Relaxed structures: RuB

In RuB, every Ru atom was replaced by Fe, Co or Ir. Each began in the structure of RuB, and the atoms and the lattice relaxed within its symmetry.

RuB (P-6m2), relaxed in SCAN (GPAW):
{"group": "P-6m2", "cell": {"a": 2.846, "c": 2.841}, "sites": [["B", "1b", 0, 0, 0.5], ["Ru", "1e", "2/3", "1/3", 0]]}

FeB (P-6m2), relaxed in LDA (GPAW):
{"group": "P-6m2", "cell": {"a": 2.602, "c": 2.656}, "sites": [["B", "1b", 0, 0, 0.5], ["Fe", "1e", "2/3", "1/3", 0]]}

FeB (P-6m2), relaxed in SCAN (GPAW):
{"group": "P-6m2", "cell": {"a": 2.625, "c": 2.673}, "sites": [["B", "1b", 0, 0, 0.5], ["Fe", "1e", "2/3", "1/3", 0]]}

CoB (P-6m2), relaxed in r2SCAN (our DFT code):
{"group": "P-6m2", "cell": {"a": 2.748, "c": 2.503}, "sites": [["B", "1b", 0, 0, 0.5], ["Co", "1e", "2/3", "1/3", 0]]}

CoB (P-6m2), relaxed in PBEsol (ABINIT):
{"group": "P-6m2", "cell": {"a": 2.73, "c": 2.518}, "sites": [["B", "1b", 0, 0, 0.5], ["Co", "1e", "2/3", "1/3", 0]]}

CoB (P-6m2), relaxed in LDA (GPAW):
{"group": "P-6m2", "cell": {"a": 2.709, "c": 2.497}, "sites": [["B", "1b", 0, 0, 0.5], ["Co", "1e", "2/3", "1/3", 0]]}

CoB (P-6m2), relaxed in SCAN (GPAW):
{"group": "P-6m2", "cell": {"a": 2.738, "c": 2.493}, "sites": [["B", "1b", 0, 0, 0.5], ["Co", "1e", "2/3", "1/3", 0]]}

CoB (P-6m2), relaxed in HSE06 (our DFT code):
{"group": "P-6m2", "cell": {"a": 2.696, "c": 2.529}, "sites": [["B", "1b", 0, 0, 0.5], ["Co", "1e", "2/3", "1/3", 0]]}

IrB (P-6m2), relaxed in r2SCAN (our DFT code):
{"group": "P-6m2", "cell": {"a": 3.033, "c": 2.7}, "sites": [["B", "1b", 0, 0, 0.5], ["Ir", "1e", "2/3", "1/3", 0]]}

IrB (P-6m2), relaxed in LDA (GPAW):
{"group": "P-6m2", "cell": {"a": 2.999, "c": 2.678}, "sites": [["B", "1b", 0, 0, 0.5], ["Ir", "1e", "2/3", "1/3", 0]]}

IrB (P-6m2), relaxed in SCAN (GPAW):
{"group": "P-6m2", "cell": {"a": 3.02, "c": 2.668}, "sites": [["B", "1b", 0, 0, 0.5], ["Ir", "1e", "2/3", "1/3", 0]]}

IrB (P-6m2), relaxed in HSE06 (our DFT code):
{"group": "P-6m2", "cell": {"a": 3.013, "c": 2.698}, "sites": [["B", "1b", 0, 0, 0.5], ["Ir", "1e", "2/3", "1/3", 0]]}

CoB (P-6m2), held on the lattice of RuB, spin-polarized, relaxed in r2SCAN (our DFT code):
{"group": "P-6m2", "cell": {"a": 2.857, "c": 2.845}, "sites": [["B", "1b", 0, 0, 0.5], ["Co", "1e", "2/3", "1/3", 0]]}

CoB (P-6m2), held on the lattice of RuB, spin-polarized, relaxed in PBEsol (ABINIT):
{"group": "P-6m2", "cell": {"a": 2.842, "c": 2.842}, "sites": [["B", "1b", 0, 0, 0.5], ["Co", "1e", "2/3", "1/3", 0]]}

CoB (P-6m2), held on the lattice of RuB, spin-polarized, relaxed in LDA (GPAW):
{"group": "P-6m2", "cell": {"a": 2.822, "c": 2.819}, "sites": [["B", "1b", 0, 0, 0.5], ["Co", "1e", "2/3", "1/3", 0]]}

CoB (P-6m2), held on the lattice of RuB, spin-polarized, relaxed in SCAN (GPAW):
{"group": "P-6m2", "cell": {"a": 2.847, "c": 2.841}, "sites": [["B", "1b", 0, 0, 0.5], ["Co", "1e", "2/3", "1/3", 0]]}

CoB (P-6m2), held on the lattice of RuB, spin-polarized, relaxed in HSE06 (our DFT code):
{"group": "P-6m2", "cell": {"a": 2.834, "c": 2.834}, "sites": [["B", "1b", 0, 0, 0.5], ["Co", "1e", "2/3", "1/3", 0]]}
